Relaxed crystal structures

HfAsS (Immm), relaxed in r2SCAN:
{"group": "Immm", "cell": {"a": 3.607, "b": 5.082, "c": 12.336}, "sites": [["Hf", "4i", 0, 0, 0.3619], ["As", "4g", 0, 0.2365, 0], ["S", "4j", 0.5, 0, 0.2132]]}

Hf3S (Cmcm), relaxed in r2SCAN:
{"group": "Cmcm", "cell": {"a": 3.492, "b": 10.057, "c": 8.537}, "sites": [["Hf", "4c", 0, 0.0651, 0.25], ["Hf", "8f", 0, 0.364, 0.0446], ["S", "4c", 0, 0.7766, 0.25]]}

Hf4S (P2/c), relaxed in r2SCAN:
{"group": "P2/c", "cell": {"a": 5.527, "b": 6.614, "c": 5.768, "beta": 90.14}, "sites": [["Hf", "4g", 0.2786, 0.112, 0.4145], ["Hf", "4g", 0.2876, 0.3666, 0.9149], ["S", "2e", 0, 0.3738, 0.25]]}

Hf2S3 (C2/m), relaxed in LDA:
{"group": "C2/m", "cell": {"a": 6.069, "b": 10.512, "c": 6.163, "beta": 109.17}, "sites": [["Hf", "2a", 0, 0, 0], ["Hf", "2d", 0, 0.5, 0.5], ["Hf", "4g", 0, 0.3282, 0], ["S", "4i", 0.2426, 0, 0.7457], ["S", "8j", 0.2498, 0.3296, 0.7356]]}
